Relaxed structures: R-3c TeO3(01-12) on Pca21 ZrO2(100)

1 cell of TeO3(01-12) on 1 of ZrO2(100), with [2-1-10] along [010]; the film is strained by +3.7% and −1.8% in the plane and +0.6% along its normal. The learned potential PET-MAD placed the film on the substrate, for up to three pairs of terminations. DFT then relaxed up to 6 Å on each side of the interface, with the rest of the substrate held and the rest of the film rigid, and the same atoms of each slab alone.

The strained slab of R-3c TeO3(01-12) alone (36 O and 12 Te atoms), relaxed in r2SCAN+rVV10:
48
Lattice="5.0641 0 0 0 5.0854 0 0 0 35.84" pbc="T T F"
O 4.51 3.814 7.135
O 2.84 0.426 8.389
O 2.183 2.939 8.475
Te 3.912 3.896 8.802
Te 1.391 1.372 9.151
O 4.793 2.239 9.441
O 0.438 4.874 9.493
O 3.288 4.046 10.694
O 2.138 1.509 10.845
O 4.876 0.701 12.083
O 0.489 3.226 12.07
Te 3.933 4.174 12.514
Te 1.409 1.636 12.598
O 2.317 0.017 13.032
O 3.028 2.563 13.032
O 0.755 1.793 14.354
O 4.592 4.331 14.354
O 3.032 1.023 15.674
O 2.315 3.568 15.677
Te 1.408 1.934 16.139
Te 3.94 4.476 16.14
O 0.496 0.305 16.601
O 4.849 2.844 16.602
O 2.06 2.072 17.924
O 3.287 4.62 17.924
O 4.847 1.309 19.247
O 0.5 3.85 19.243
Te 1.408 2.218 19.709
Te 3.94 4.761 19.708
O 2.317 0.586 20.171
O 3.028 3.132 20.171
O 0.755 2.361 21.493
O 4.592 4.899 21.493
O 3.032 1.591 22.813
O 2.315 4.136 22.816
Te 1.412 2.517 23.332
Te 3.941 5.053 23.256
O 0.482 0.893 23.803
O 4.845 3.448 23.814
O 3.176 0.097 25.016
O 2.079 2.648 25.175
O 4.894 1.845 26.355
O 0.568 4.474 26.425
Te 3.947 0.246 26.707
Te 1.435 2.804 27.049
O 3.163 3.758 27.423
O 2.492 1.19 27.511
O 0.82 2.888 28.734
